Relaxed surfaces of CaSb2O6 (P-31m)

Miller indices refer to the conventional cell with roughly a = 5.2 Å, c = 5.0 Å. A slab's termination, or an adsorbate's site, needn't be the most stable one. Unless it was free, the lattice is the bulk crystal's, which may come from another functional.

A (0001) slab (6 Ca, 36 O and 12 Sb atoms), relaxed in r2SCAN:
54
Lattice="5.2568 0 0 0 9.1051 0 0 0 30.1127" pbc="T T F"
Ca 0.053 0 8.02
O 2.049 0 8.878
O 4.255 1.681 8.918
O 1.58 2.704 8.851
O 4.61 4.553 8.912
O 1.58 6.401 8.851
O 4.255 7.424 8.918
Sb 2.612 1.546 10.042
Sb 0.012 3.064 9.98
Sb 0.012 6.041 9.98
Sb 2.612 7.559 10.042
O 3.313 0 11.097
O 0.934 1.655 11.109
O 3.604 2.89 11.095
O 0.748 4.553 11.099
O 3.604 6.215 11.095
O 0.934 7.45 11.109
Ca 2.638 4.553 12.534
Ca 5.247 0 12.554
O 1.937 0 13.966
O 4.286 1.678 13.965
O 1.663 2.875 13.965
O 4.567 4.553 13.963
O 1.663 6.23 13.965
O 4.286 7.427 13.965
Sb 2.627 1.517 15.059
Sb 0.001 3.035 15.053
Sb 0.001 6.07 15.053
Sb 2.627 7.588 15.059
O 3.318 0 16.15
O 0.966 1.677 16.148
O 3.6 2.875 16.147
O 0.691 4.553 16.147
O 3.6 6.23 16.147
O 0.966 7.428 16.148
Ca 5.248 0 17.579
Ca 2.639 4.553 17.559
O 1.88 0 19.014
O 4.281 1.662 19.017
O 1.695 2.897 19.004
O 4.572 4.553 19.016
O 1.695 6.208 19.004
O 4.281 7.443 19.017
Sb 2.617 1.488 20.133
Sb 0.016 3.006 20.071
Sb 0.016 6.099 20.071
Sb 2.617 7.617 20.133
O 3.275 0 21.201
O 3.63 2.871 21.195
O 0.579 4.553 21.235
O 3.63 6.234 21.195
O 1.048 1.848 21.262
O 1.048 7.257 21.262
Ca 2.576 4.553 22.092

A (0001) slab (3 Ca, 18 O and 6 Sb atoms), relaxed in r2SCAN with the first 9 atoms held:
27
Lattice="5.2568 0 0 -2.6284 4.5526 0 0 0 28.688" pbc="T T F"
O 1.936 0 12.541
O -0.968 1.676 12.541
O 1.661 2.876 12.541
Sb 2.628 1.518 13.632
Sb 0 3.035 13.632
O 3.321 0 14.722
O 0.968 1.676 14.722
O -1.661 2.876 14.722
Ca 0 0 16.147
O 1.917 0 7.525
O -0.959 1.661 7.525
O 1.67 2.892 7.525
Sb 2.628 1.518 8.535
Sb 0 3.035 8.535
O 3.299 0 9.7
O 0.979 1.696 9.7
O -1.649 2.857 9.7
Ca 0 0 10.925
O 1.871 0 17.783
O -0.936 1.621 17.783
O 1.693 2.932 17.783
Sb 2.628 1.518 18.805
Sb 0 3.035 18.805
O 3.251 0 19.997
O 1.003 1.737 19.997
O -1.625 2.815 19.997
Ca 0 0 20.982

A (10-11) slab (4 Ca, 24 O and 8 Sb atoms), relaxed in r2SCAN:
36
Lattice="5.2568 0 0 2.6284 6.785 0 0 0 27.5002" pbc="T T F"
O 4.174 6.014 7.565
O 5.896 1.979 7.711
Sb 5.318 0.313 8.294
O 6.923 5.344 8.296
Ca 2.473 3.048 8.656
O 3.527 0.911 8.926
Sb 5.246 5.917 9.197
O 4.575 4.072 9.606
O 0.991 0.042 9.996
O 1.683 2.961 10.854
O 5.995 5.691 11.039
Sb 5.271 3.88 11.455
O 4.314 2.152 11.769
Ca 2.619 6.736 12.13
O 3.624 4.576 12.334
Sb 2.648 2.858 12.599
O 1.941 1.046 13.027
O 6.252 3.802 13.19
O 6.89 6.713 14.31
O 3.315 2.684 14.473
Sb 2.609 0.873 14.901
O 4.261 5.939 15.166
Ca 5.266 3.78 15.37
O 0.943 1.578 15.731
Sb 2.614 6.636 16.045
O 1.89 4.824 16.461
O 3.574 0.77 16.647
O 4.265 3.688 17.504
O 3.311 6.443 17.895
Sb 2.64 4.598 18.303
O 1.729 2.819 18.574
Ca 2.784 0.682 18.844
Sb 5.196 3.418 19.206
O 6.219 5.172 19.204
O 4.618 1.751 19.789
O 3.711 4.502 19.935

A (2-1-12) slab (6 Ca, 36 O and 12 Sb atoms), relaxed in r2SCAN:
54
Lattice="7.2763 0 0 0 9.1051 0 0 0 26.6405" pbc="T T F"
O 7.097 0 7.636
O 2.029 1.704 8.413
O 2.029 7.401 8.413
Ca 3.586 0 8.79
Sb 0.255 1.453 8.901
Sb 0.255 7.652 8.901
O 5.533 1.704 9.045
O 5.533 7.401 9.045
O 5.088 4.553 9.295
O 0.374 0 10.238
O 0.173 2.989 10.154
O 0.173 6.116 10.154
Sb 5.469 3.059 10.497
Sb 5.469 6.047 10.497
Ca 1.873 4.553 10.657
O 3.52 2.856 10.922
O 3.52 6.249 10.922
O 3.368 0 11.131
O 5.751 4.553 11.798
O 5.569 1.704 11.981
O 5.569 7.401 11.981
Sb 3.628 1.526 12.388
Sb 3.628 7.579 12.388
Ca 7.2 0 12.528
O 1.675 1.672 12.791
O 1.675 7.433 12.791
O 1.456 4.553 12.99
O 3.922 0 13.651
O 3.702 2.881 13.85
O 3.702 6.224 13.85
Ca 5.453 4.553 14.112
Sb 1.75 3.027 14.252
Sb 1.75 6.078 14.252
O 7.084 2.849 14.66
O 7.084 6.256 14.66
O 6.903 0 14.842
O 2.01 4.553 15.51
O 1.857 1.697 15.718
O 1.857 7.409 15.718
Ca 3.505 0 15.983
Sb 7.185 1.494 16.144
Sb 7.185 7.611 16.144
O 5.003 4.553 16.403
O 5.204 1.564 16.486
O 5.204 7.541 16.486
O 0.29 0 17.345
O 7.121 2.848 17.596
O 7.121 6.257 17.596
Sb 5.123 3.099 17.739
Sb 5.123 6.006 17.739
Ca 1.791 4.553 17.85
O 3.349 2.848 18.228
O 3.349 6.257 18.228
O 5.557 4.553 19.004

A (11-22) slab (6 Ca, 36 O and 12 Sb atoms), relaxed in r2SCAN:
54
Lattice="7.2763 0 0 0 9.1051 0 0 0 24.7246" pbc="T T F"
O 6.482 0 7.338
O 5.948 2.626 7.71
O 5.948 6.479 7.71
O 1.64 2.819 7.753
O 1.64 6.286 7.753
Ca 3.979 0 8.012
Sb 0.32 1.553 7.988
Sb 0.32 7.553 7.988
O 1.61 0 8.077
Ca 1.913 4.553 9.302
O 4.292 4.553 9.259
O 4.08 1.647 9.536
O 4.08 7.458 9.536
Sb 5.532 3.025 9.588
Sb 5.532 6.08 9.588
O 6.799 4.553 9.84
O 7.007 1.635 9.855
O 7.007 7.47 9.855
O 2.387 0 11.157
O 2.188 2.87 11.312
O 2.188 6.235 11.312
Sb 3.639 1.518 11.485
O 5.095 2.886 11.528
O 5.095 6.22 11.528
Sb 3.639 7.587 11.485
Ca 7.273 0 11.555
O 4.898 0 11.776
O 0.479 4.553 12.949
O 0.282 1.667 13.196
Sb 1.738 3.034 13.24
Ca 5.38 4.553 13.169
Sb 1.738 6.071 13.24
O 0.282 7.438 13.196
O 3.189 1.683 13.412
O 3.189 7.422 13.412
O 2.99 4.553 13.568
O 5.855 0 14.885
O 5.646 2.917 14.87
O 5.646 6.188 14.87
Sb 7.122 1.528 15.137
Sb 7.122 7.577 15.137
O 1.297 2.905 15.189
O 1.297 6.2 15.189
Ca 3.464 0 15.423
O 1.086 0 15.466
O 3.767 4.553 16.648
Sb 5.057 3 16.736
Ca 1.398 4.553 16.712
Sb 5.057 6.105 16.736
O 3.737 1.734 16.971
O 6.705 1.926 17.015
O 6.705 7.179 17.015
O 3.737 7.371 16.971
O 6.172 4.553 17.386
